Relaxed structures: Fm-3m NaCl(100) on R-3m RbTbS2(10-11)

8 cells of NaCl(100) on 4 of RbTbS2(10-11), with [01-1] along [01-1-1]; the film is strained by +1.6% and −0.1% in the plane and +0.0% along its normal. The learned potential PET-MAD placed the film on the substrate, for up to three pairs of terminations. DFT then relaxed up to 6 Å on each side of the interface, with the rest of the substrate held and the rest of the film rigid, and the same atoms of each slab alone.

The interface (56 Cl, 56 Na, 24 Rb, 48 S and 24 Tb atoms), relaxed in r2SCAN+rVV10:
208
Lattice="-2.031 7.6996 0 -14.2168 -7.6996 0 0 0 53.76" pbc="T T F"
Rb -12.21 -2.867 6.913
Rb -6.117 4.832 6.913
S -14.185 -0.587 7.915
S -10.187 -0.642 7.949
S -6.061 -0.587 7.915
S -2.063 -0.642 7.949
Tb -14.23 -7.02 9.012
Tb -8.137 0.679 9.012
Tb -12.176 0.741 9.058
Tb -4.052 0.741 9.058
S -12.203 -5.176 9.733
S -6.111 2.524 9.733
S -10.137 2.456 9.798
S -2.013 2.456 9.798
Rb -14.27 -2.737 10.449
Rb -6.146 -2.737 10.449
Rb -10.099 -2.753 10.472
Rb -4.006 4.947 10.472
S -12.198 -0.24 11.503
S -8.111 -0.237 11.49
S -4.074 -0.24 11.503
S -2.018 7.463 11.49
Tb -12.188 -6.225 12.343
Tb -6.095 1.474 12.343
Tb -10.151 1.453 12.354
Tb -2.027 1.453 12.354
S -14.217 -4.621 13.269
S -10.155 -4.621 13.269
S -8.124 3.079 13.269
S -4.062 3.079 13.269
Rb -12.186 -2.143 14.073
Rb -8.124 -2.143 14.073
Rb -4.062 -2.143 14.073
Rb -2.031 5.557 14.073
S -14.217 0.335 14.878
S -10.155 0.335 14.878
S -6.093 0.335 14.878
S -2.031 0.335 14.878
Tb -14.217 -5.725 15.812
Tb -12.186 1.975 15.812
Tb -8.124 1.975 15.812
Tb -4.062 1.975 15.812
S -12.186 -4.085 16.745
S -8.124 -4.085 16.745
S -6.093 3.614 16.745
S -2.031 3.614 16.745
Rb -14.217 -1.607 17.55
Rb -10.155 -1.607 17.55
Rb -6.093 -1.607 17.55
Rb -4.062 6.093 17.55
S -14.217 -6.829 18.355
S -12.186 0.871 18.355
S -8.124 0.871 18.355
S -4.062 0.871 18.355
Tb -12.186 -5.189 19.288
Tb -10.155 2.51 19.288
Tb -6.093 2.511 19.288
Tb -2.031 2.51 19.288
S -14.217 -3.55 20.222
S -10.155 -3.55 20.222
S -8.124 4.15 20.222
S -4.062 4.15 20.222
Rb -12.186 -1.071 21.027
Rb -8.124 -1.071 21.027
Rb -4.062 -1.071 21.027
Rb -2.031 6.628 21.027
S -12.186 -6.293 21.831
S -10.155 1.407 21.831
S -6.093 1.407 21.831
S -2.031 1.407 21.831
Tb -10.16 -4.673 22.716
Tb -14.23 -4.673 22.761
Tb -8.096 3.031 22.76
Tb -4.066 3.037 22.77
S -12.182 -2.959 23.632
S -8.128 -2.963 23.604
S -6.092 4.68 23.712
S -2.02 4.686 23.68
Rb -10.105 -0.494 24.544
Rb -14.294 -0.487 24.573
Rb -6.133 -0.508 24.61
Rb -1.934 -0.533 24.587
S -14.181 -5.711 25.338
S -4.014 1.921 25.281
S -12.191 2.001 25.283
S -8.192 1.964 25.304
Tb -8.128 -3.941 26.039
Tb -12.196 -3.95 26.08
Tb -6.09 3.55 26.222
Tb -1.993 3.684 26.185
S -14.184 -2.499 27.119
S -4.072 5.073 27.103
S -10.145 -2.589 27.193
S -6.114 -2.62 27.198
Rb -11.982 -0.075 27.627
Rb -3.944 -0.169 27.698
Cl -5.959 2.073 28.714
Na -7.404 -1.102 29.181
Cl -1.924 2.321 29.299
Na -4.23 4.162 29.704
Na -14.534 -2.832 29.838
Na -8.021 3.394 29.798
Cl -9.526 0.576 29.915
Na -13.547 -6.736 30.131
Cl -12.198 -4.419 30.101
Na -10.736 -2.064 30.095
Cl -4.512 -1.924 30.337
Cl -2.623 6.318 30.329
Cl -8.391 -3.349 30.364
Cl -13.168 -0.4 30.388
Na -11.791 2.051 30.46
Na -2.746 0.061 30.561
Na -9.343 0.541 32.828
Cl -4.177 3.871 32.842
Na -12.164 -4.263 32.942
Cl -7.937 2.96 32.879
Cl -13.628 -6.637 32.965
Na -8.305 -3.247 33.029
Cl -14.56 -2.859 32.956
Na -4.593 -2.302 32.98
Cl -10.767 -1.866 32.965
Cl -6.957 -0.828 33.014
Na -13.181 -0.434 33.048
Na -2.716 6.268 33.017
Cl -3.137 0.175 33.1
Na -5.622 1.524 33.06
Cl -11.777 1.993 33.092
Na -1.754 2.554 33.069
Na -13.559 -6.654 35.78
Cl -12.163 -4.248 35.78
Cl -8.355 -3.285 35.78
Na -14.575 -2.804 35.78
Cl -4.547 -2.323 35.78
Na -10.766 -1.841 35.78
Na -6.958 -0.879 35.78
Cl -13.178 -0.398 35.78
Na -3.15 0.084 35.78
Cl -9.37 0.565 35.78
Cl -5.562 1.527 35.78
Na -11.782 2.008 35.78
Cl -1.754 2.49 35.78
Na -7.974 2.971 35.78
Na -4.166 3.933 35.78
Cl -2.769 6.339 35.78
Cl -13.559 -6.654 38.555
Na -12.163 -4.248 38.555
Na -8.355 -3.285 38.555
Cl -14.575 -2.804 38.555
Na -4.547 -2.323 38.555
Cl -10.766 -1.841 38.555
Cl -6.958 -0.879 38.555
Na -13.178 -0.398 38.555
Cl -3.15 0.084 38.555
Na -9.37 0.565 38.555
Na -5.562 1.527 38.555
Cl -11.782 2.008 38.555
Na -1.754 2.49 38.555
Cl -7.974 2.971 38.555
Cl -4.166 3.933 38.555
Na -2.769 6.339 38.555
Na -13.559 -6.654 41.33
Cl -12.163 -4.248 41.33
Cl -8.355 -3.285 41.33
Na -14.575 -2.804 41.33
Cl -4.547 -2.323 41.33
Na -10.766 -1.841 41.33
Na -6.958 -0.879 41.33
Cl -13.178 -0.398 41.33
Na -3.15 0.084 41.33
Cl -9.37 0.565 41.33
Cl -5.562 1.527 41.33
Na -11.782 2.008 41.33
Cl -1.754 2.49 41.33
Na -7.974 2.971 41.33
Na -4.166 3.933 41.33
Cl -2.769 6.339 41.33
Cl -13.557 -6.655 44.092
Na -12.15 -4.244 44.122
Na -8.342 -3.281 44.122
Cl -14.572 -2.805 44.092
Na -4.534 -2.319 44.122
Cl -10.764 -1.842 44.092
Cl -6.956 -0.88 44.092
Na -13.166 -0.394 44.122
Cl -3.148 0.083 44.092
Na -9.358 0.569 44.122
Na -5.55 1.531 44.122
Cl -11.78 2.007 44.092
Na -1.742 2.494 44.122
Cl -7.972 2.97 44.092
Cl -4.164 3.932 44.092
Na -2.757 6.343 44.122
Na -13.554 -6.656 46.825
Na -14.57 -2.806 46.825
Na -10.761 -1.844 46.825
Na -6.953 -0.881 46.825
Na -3.145 0.081 46.825
Na -11.777 2.006 46.825
Na -7.969 2.969 46.825
Na -4.161 3.931 46.825
Cl -12.159 -4.251 46.929
Cl -8.351 -3.289 46.929
Cl -4.543 -2.326 46.929
Cl -13.175 -0.401 46.929
Cl -9.367 0.561 46.929
Cl -5.559 1.524 46.929
Cl -1.75 2.486 46.929
Cl -2.766 6.336 46.929

The strained slab of Fm-3m NaCl(100) alone (56 Cl and 56 Na atoms), relaxed in r2SCAN+rVV10:
112
Lattice="-2.031 7.6996 0 -14.2168 -7.6996 0 0 0 30.24" pbc="T T F"
Cl -8.362 -3.31 6.746
Cl -4.556 -2.343 6.75
Cl -5.572 1.508 6.748
Cl -1.763 2.468 6.747
Cl -12.169 -4.274 6.75
Cl -13.185 -0.425 6.75
Cl -9.375 0.539 6.75
Cl -2.778 6.317 6.75
Na -13.56 -6.678 6.858
Na -14.582 -2.83 6.854
Na -10.778 -1.866 6.856
Na -6.966 -0.902 6.851
Na -3.157 0.06 6.857
Na -11.785 1.984 6.855
Na -7.981 2.949 6.855
Na -4.176 3.914 6.851
Na -12.172 -4.272 9.547
Na -8.364 -3.305 9.542
Na -4.554 -2.344 9.545
Na -13.187 -0.421 9.545
Na -9.376 0.544 9.549
Na -5.567 1.505 9.545
Na -1.768 2.471 9.544
Na -2.778 6.317 9.546
Cl -13.57 -6.675 9.581
Cl -14.584 -2.826 9.582
Cl -10.775 -1.864 9.581
Cl -6.966 -0.901 9.581
Cl -3.161 0.064 9.58
Cl -11.789 1.985 9.579
Cl -7.982 2.951 9.583
Cl -4.173 3.913 9.58
Na -13.567 -6.671 12.345
Cl -12.171 -4.265 12.345
Cl -8.363 -3.303 12.345
Na -14.582 -2.822 12.345
Cl -4.554 -2.34 12.345
Na -10.774 -1.859 12.345
Na -6.966 -0.897 12.345
Cl -13.186 -0.416 12.345
Na -3.158 0.066 12.345
Cl -9.378 0.547 12.345
Cl -5.57 1.509 12.345
Na -11.79 1.991 12.345
Cl -1.762 2.472 12.345
Na -7.982 2.953 12.345
Na -4.174 3.916 12.345
Cl -2.777 6.322 12.345
Cl -13.567 -6.671 15.119
Na -12.171 -4.265 15.119
Na -8.363 -3.303 15.119
Cl -14.582 -2.822 15.119
Na -4.554 -2.34 15.119
Cl -10.774 -1.859 15.119
Cl -6.966 -0.897 15.119
Na -13.186 -0.416 15.119
Cl -3.158 0.066 15.119
Na -9.378 0.547 15.119
Na -5.57 1.509 15.119
Cl -11.79 1.991 15.119
Na -1.762 2.472 15.119
Cl -7.982 2.953 15.119
Cl -4.174 3.916 15.119
Na -2.777 6.322 15.119
Na -13.567 -6.671 17.894
Cl -12.171 -4.265 17.894
Cl -8.363 -3.303 17.894
Na -14.582 -2.822 17.894
Cl -4.554 -2.34 17.894
Na -10.774 -1.859 17.894
Na -6.966 -0.897 17.894
Cl -13.186 -0.416 17.894
Na -3.158 0.066 17.894
Cl -9.378 0.547 17.894
Cl -5.57 1.509 17.894
Na -11.79 1.991 17.894
Cl -1.762 2.472 17.894
Na -7.982 2.953 17.894
Na -4.174 3.916 17.894
Cl -2.777 6.322 17.894
Cl -13.565 -6.672 20.657
Na -12.158 -4.261 20.686
Na -8.35 -3.299 20.686
Cl -14.58 -2.823 20.657
Na -4.542 -2.337 20.686
Cl -10.772 -1.86 20.657
Cl -6.964 -0.898 20.657
Na -13.174 -0.412 20.686
Cl -3.156 0.065 20.657
Na -9.366 0.551 20.686
Na -5.558 1.513 20.686
Cl -11.788 1.99 20.657
Na -1.75 2.476 20.686
Cl -7.98 2.952 20.657
Cl -4.172 3.915 20.657
Na -2.765 6.326 20.686
Na -13.562 -6.674 23.389
Na -14.578 -2.824 23.389
Na -10.769 -1.861 23.389
Na -6.961 -0.899 23.389
Na -3.153 0.064 23.389
Na -11.785 1.989 23.389
Na -7.977 2.951 23.389
Na -4.169 3.913 23.389
Cl -12.167 -4.269 23.494
Cl -8.359 -3.306 23.494
Cl -4.551 -2.344 23.494
Cl -13.183 -0.419 23.494
Cl -9.374 0.543 23.494
Cl -5.566 1.506 23.494
Cl -1.758 2.468 23.494
Cl -2.774 6.318 23.494
